Relaxed structures: Pnma Nd2S3(101) on Fm-3m Rb2Se(110)

2 cells of Nd2S3(101) on 3 of Rb2Se(110), with [010] along [001]; the film is strained by −1.2% and −2.1% in the plane and +1.8% along its normal. The learned potential PET-MAD placed the film on the substrate, for up to three pairs of terminations. DFT then relaxed up to 6 Å on each side of the interface, with the rest of the substrate held and the rest of the film rigid, and the same atoms of each slab alone.

The interface (64 Nd, 42 Rb, 96 S and 21 Se atoms), relaxed in r2SCAN+rVV10:
223
Lattice="0 7.9927 0 -16.955 0 0 0 0 60.48" pbc="T T F"
Rb -14.136 1.882 6.773
Rb -8.485 1.882 6.773
Rb -2.833 1.882 6.773
Rb -14.135 6.105 6.772
Rb -8.483 6.105 6.772
Rb -2.832 6.105 6.772
Se -11.315 7.99 6.979
Se -5.664 7.99 6.979
Se -0.012 7.99 6.979
Se -14.137 3.995 9.529
Se -8.485 3.995 9.529
Se -2.834 3.995 9.529
Rb -11.306 2.016 9.677
Rb -5.654 2.016 9.677
Rb -0.003 2.016 9.677
Rb -11.308 5.972 9.682
Rb -5.657 5.972 9.682
Rb -0.005 5.972 9.682
Se -11.303 0 12.458
Se -5.652 0 12.458
Se 0 0 12.458
Rb -14.129 1.998 12.458
Rb -8.477 1.998 12.458
Rb -2.826 1.998 12.458
Rb -14.129 5.994 12.458
Rb -8.477 5.994 12.458
Rb -2.826 5.994 12.458
Rb -11.303 1.998 15.284
Rb -5.652 1.998 15.284
Rb 0 1.998 15.284
Se -14.129 3.996 15.284
Se -8.477 3.996 15.284
Se -2.826 3.996 15.284
Rb -11.303 5.994 15.284
Rb -5.652 5.994 15.284
Rb 0 5.994 15.284
Se -11.303 0 18.11
Se -5.652 0 18.11
Se 0 0 18.11
Rb -14.129 1.998 18.11
Rb -8.477 1.998 18.11
Rb -2.826 1.998 18.11
Rb -14.129 5.994 18.11
Rb -8.477 5.994 18.11
Rb -2.826 5.994 18.11
Rb -5.831 2.195 20.558
Rb -5.956 5.969 20.709
Se -8.649 4.001 20.786
Se -2.887 4.019 20.934
Rb -0.027 5.9 20.919
Rb -0.02 2.051 21.002
Rb -11.245 2.011 21.114
Se -14.043 4.056 21.275
Rb -11.002 6.208 21.318
Se -6.317 0.174 23.042
Rb -3.637 1.844 23.446
Se -0.749 7.84 23.534
Rb -3.929 5.984 23.576
Rb -8.206 2.794 23.911
Rb -13.92 1.951 24.23
Rb -13.89 5.944 24.325
Se -10.749 0.681 24.665
Nd -0.966 5.873 25.806
Nd -0.94 1.669 25.881
Rb -7.61 7.527 25.922
S -16.114 3.785 25.997
S -3.003 3.753 26.138
S -3.131 7.726 26.32
S -16.027 7.728 26.542
S -12.982 3.689 27.001
S -13.04 7.594 27.228
Nd -11.044 1.586 27.424
Nd -11.104 5.651 27.859
Nd -3.868 1.717 28.204
Nd -14.89 5.677 28.239
Nd -3.836 5.695 28.224
Nd -14.792 1.642 28.293
S -6.532 1.658 28.267
S -6.51 5.652 28.287
S -9.488 3.598 28.572
S -0.905 1.712 28.705
S -0.921 5.682 28.682
S -9.481 7.675 28.671
S -12.437 1.664 30.137
S -3.928 3.69 30.126
S -3.922 7.704 30.112
S -15.243 3.681 30.222
Nd -6.944 3.661 30.194
S -12.445 5.647 30.208
Nd -6.922 7.66 30.229
S -15.243 7.654 30.254
Nd -1.072 3.69 30.713
Nd -1.072 7.684 30.711
Nd -10.743 3.628 31.29
Nd -10.742 7.683 31.302
S -8.766 1.663 31.442
S -8.788 5.651 31.425
Nd -14.538 1.68 32.319
S -5.825 1.679 32.269
Nd -14.538 5.676 32.319
S -5.825 5.675 32.269
S -2.17 1.684 32.37
S -2.17 5.681 32.37
S -16.471 3.673 33.161
Nd -4.1 3.68 33.214
S -16.471 7.669 33.161
Nd -4.1 7.676 33.214
S -12.815 3.681 33.264
S -12.815 7.677 33.264
S -9.855 3.671 34.08
S -9.855 7.668 34.08
Nd -7.855 1.659 34.278
Nd -7.855 5.656 34.278
Nd -0.603 1.677 34.883
Nd -0.603 5.673 34.883
Nd -11.702 1.676 35.163
Nd -11.702 5.672 35.163
S -3.417 1.69 35.273
S -3.417 5.687 35.273
S -6.231 3.651 35.41
S -6.231 7.648 35.41
S -14.678 1.674 35.522
S -14.678 5.671 35.522
S -0.803 3.685 36.88
S -0.803 7.681 36.88
S -9.249 1.705 36.989
S -9.249 5.702 36.989
S -12.062 3.669 37.124
S -12.062 7.665 37.124
Nd -3.775 3.682 37.239
Nd -3.775 7.679 37.239
Nd -14.875 3.676 37.518
Nd -14.875 7.672 37.518
Nd -7.624 3.695 38.118
Nd -7.624 7.692 38.118
S -5.624 1.683 38.316
S -5.624 5.68 38.316
S -2.664 1.679 39.134
S -2.664 5.675 39.134
S -15.963 1.684 39.236
Nd -11.377 1.68 39.185
S -15.963 5.681 39.236
Nd -11.377 5.676 39.185
S -13.31 3.673 40.027
S -13.31 7.669 40.027
S -9.654 3.681 40.13
Nd -0.939 3.68 40.08
S -9.654 7.677 40.13
Nd -0.939 7.676 40.08
S -6.693 3.671 40.946
S -6.693 7.668 40.946
Nd -4.694 1.659 41.144
Nd -4.694 5.656 41.144
Nd -14.396 1.677 41.749
Nd -14.396 5.673 41.749
Nd -8.541 1.676 42.028
Nd -8.541 5.672 42.028
S -0.256 1.69 42.139
S -0.256 5.687 42.139
S -3.069 3.651 42.276
S -3.069 7.648 42.276
S -11.516 1.674 42.388
S -11.516 5.671 42.388
S -14.597 3.685 43.746
S -14.597 7.681 43.746
S -6.088 1.705 43.855
S -6.088 5.702 43.855
S -8.901 3.669 43.99
S -8.901 7.665 43.99
Nd -0.614 3.682 44.104
Nd -0.614 7.679 44.104
Nd -11.713 3.676 44.383
Nd -11.713 7.672 44.383
Nd -4.463 3.695 44.984
Nd -4.463 7.692 44.984
S -2.463 1.683 45.182
S -2.463 5.68 45.182
S -16.457 1.679 46
S -16.457 5.675 46
S -12.802 1.684 46.102
Nd -8.215 1.68 46.051
S -12.802 5.681 46.102
Nd -8.215 5.676 46.051
Nd -14.733 3.68 46.946
S -10.149 3.673 46.893
Nd -14.733 7.676 46.946
S -10.149 7.669 46.893
S -6.492 3.681 46.996
S -6.492 7.677 46.996
S -3.56 3.678 47.838
S -3.56 7.675 47.838
Nd -1.582 1.678 47.991
Nd -1.582 5.674 47.991
Nd -11.227 1.675 48.655
Nd -11.227 5.672 48.655
Nd -5.407 1.68 49.12
Nd -5.407 5.677 49.12
S -14.028 1.678 49.171
S -16.854 3.675 49.197
S -14.028 5.675 49.171
S -16.854 7.671 49.197
S -8.388 1.68 49.323
S -8.388 5.677 49.323
S -2.853 1.677 50.65
S -2.853 5.673 50.65
S -11.361 3.676 50.737
S -11.361 7.672 50.737
S -5.695 3.679 51.078
S -5.695 7.675 51.078
Nd -14.451 3.676 51.239
Nd -14.451 7.672 51.239
Nd -8.341 3.675 51.313
Nd -8.341 7.671 51.313
Nd -1.3 3.674 51.645
Nd -1.3 7.67 51.645
S -16.36 1.677 52.342
S -16.36 5.673 52.342
S -13.221 1.683 53.263
S -9.266 1.681 53.326
S -13.221 5.68 53.263
S -9.266 5.677 53.326
Nd -11.315 3.682 53.541
Nd -11.315 7.678 53.541

The strained slab of Pnma Nd2S3(101) alone (64 Nd and 96 S atoms), relaxed in r2SCAN+rVV10:
160
Lattice="0 7.9927 0 -16.955 0 0 0 0 40.96" pbc="T T F"
Nd -1.067 1.698 6.854
Nd -1.067 5.694 6.854
S -3.078 3.695 7.031
S -3.078 7.692 7.031
S -16.146 3.696 7.053
S -16.146 7.692 7.053
S -12.976 3.692 7.951
S -12.976 7.688 7.951
Nd -11.127 1.693 8.693
Nd -11.127 5.689 8.692
Nd -14.87 1.695 8.959
Nd -3.992 1.696 8.991
Nd -14.87 5.691 8.96
Nd -3.993 5.692 8.991
S -6.616 1.694 9.16
S -6.616 5.69 9.16
S -9.505 3.691 9.537
S -9.505 7.687 9.537
S -0.967 1.698 9.553
S -0.967 5.694 9.553
S -3.948 3.694 10.911
S -3.948 7.69 10.911
S -15.279 3.694 11.01
S -15.279 7.69 11.01
S -12.47 1.694 11.052
Nd -6.952 3.692 11.06
S -12.47 5.69 11.052
Nd -6.952 7.688 11.06
Nd -1.108 3.696 11.553
Nd -1.108 7.692 11.553
Nd -10.75 3.691 12.182
Nd -10.75 7.687 12.182
S -8.806 1.691 12.316
S -8.806 5.688 12.316
S -5.857 1.694 13.116
S -5.857 5.691 13.116
Nd -14.57 1.695 13.167
S -2.201 1.699 13.218
Nd -14.57 5.692 13.167
S -2.201 5.696 13.218
S -16.503 3.688 14.009
S -16.503 7.684 14.009
S -12.847 3.696 14.112
Nd -4.132 3.695 14.062
S -12.847 7.693 14.112
Nd -4.132 7.691 14.062
S -9.886 3.687 14.928
S -9.886 7.683 14.928
Nd -7.886 1.675 15.126
Nd -7.886 5.671 15.126
Nd -0.634 1.692 15.731
Nd -0.634 5.688 15.731
Nd -11.734 1.691 16.01
Nd -11.734 5.688 16.01
S -3.449 1.706 16.121
S -3.449 5.702 16.121
S -6.262 3.667 16.258
S -6.262 7.663 16.258
S -14.709 1.69 16.37
S -14.709 5.686 16.37
S -0.835 3.7 17.727
S -0.835 7.697 17.727
S -9.281 1.721 17.837
S -9.281 5.717 17.837
S -12.094 3.684 17.972
S -12.094 7.681 17.972
Nd -3.807 3.698 18.086
Nd -3.807 7.694 18.086
Nd -14.906 3.691 18.366
Nd -14.906 7.687 18.366
Nd -7.655 3.711 18.965
Nd -7.655 7.707 18.965
S -5.656 1.698 19.164
S -5.656 5.695 19.164
Nd -11.408 1.695 20.033
S -2.695 1.694 19.982
Nd -11.408 5.692 20.033
S -2.695 5.691 19.982
S -15.995 1.699 20.084
S -15.995 5.696 20.084
S -13.341 3.688 20.875
Nd -0.971 3.695 20.928
S -13.341 7.684 20.875
Nd -0.971 7.691 20.928
S -9.685 3.696 20.977
S -9.685 7.693 20.977
S -6.725 3.687 21.794
S -6.725 7.683 21.794
Nd -4.725 1.675 21.992
Nd -4.725 5.671 21.992
Nd -14.428 1.692 22.597
Nd -14.428 5.688 22.597
Nd -8.572 1.691 22.876
Nd -8.572 5.688 22.876
S -0.287 1.706 22.987
S -0.287 5.702 22.987
S -3.101 3.667 23.124
S -3.101 7.663 23.124
S -11.548 1.69 23.236
S -11.548 5.686 23.236
S -14.629 3.7 24.593
S -14.629 7.697 24.593
S -6.12 1.721 24.702
S -6.12 5.717 24.702
S -8.933 3.684 24.838
S -8.933 7.681 24.838
Nd -0.645 3.698 24.952
Nd -0.645 7.694 24.952
Nd -11.745 3.691 25.231
Nd -11.745 7.687 25.231
Nd -4.494 3.711 25.831
Nd -4.494 7.707 25.831
S -2.494 1.698 26.03
S -2.494 5.695 26.03
S -16.489 1.694 26.848
S -16.489 5.691 26.848
S -12.834 1.699 26.95
Nd -8.247 1.695 26.899
S -12.834 5.696 26.95
Nd -8.247 5.692 26.899
S -10.18 3.688 27.741
S -10.18 7.684 27.741
Nd -14.764 3.695 27.794
S -6.524 3.696 27.843
Nd -14.764 7.691 27.794
S -6.524 7.693 27.843
S -3.591 3.693 28.686
S -3.591 7.69 28.686
Nd -1.614 1.693 28.838
Nd -1.614 5.69 28.838
Nd -11.259 1.691 29.503
Nd -11.259 5.687 29.503
S -14.06 1.694 30.019
Nd -5.438 1.696 29.968
S -16.886 3.69 30.044
S -14.06 5.69 30.019
Nd -5.438 5.692 29.968
S -16.886 7.686 30.044
S -8.419 1.696 30.171
S -8.419 5.692 30.171
S -2.884 1.692 31.498
S -2.884 5.689 31.498
S -11.393 3.691 31.585
S -11.393 7.688 31.585
S -5.727 3.694 31.926
S -5.727 7.69 31.926
Nd -14.483 3.691 32.087
Nd -14.483 7.687 32.087
Nd -8.373 3.69 32.16
Nd -8.373 7.687 32.16
Nd -1.332 3.689 32.492
Nd -1.332 7.686 32.492
S -16.391 1.692 33.19
S -16.391 5.689 33.19
S -13.253 1.699 34.111
S -13.253 5.695 34.111
S -9.298 1.696 34.174
S -9.298 5.693 34.174
Nd -11.347 3.697 34.389
Nd -11.347 7.694 34.389
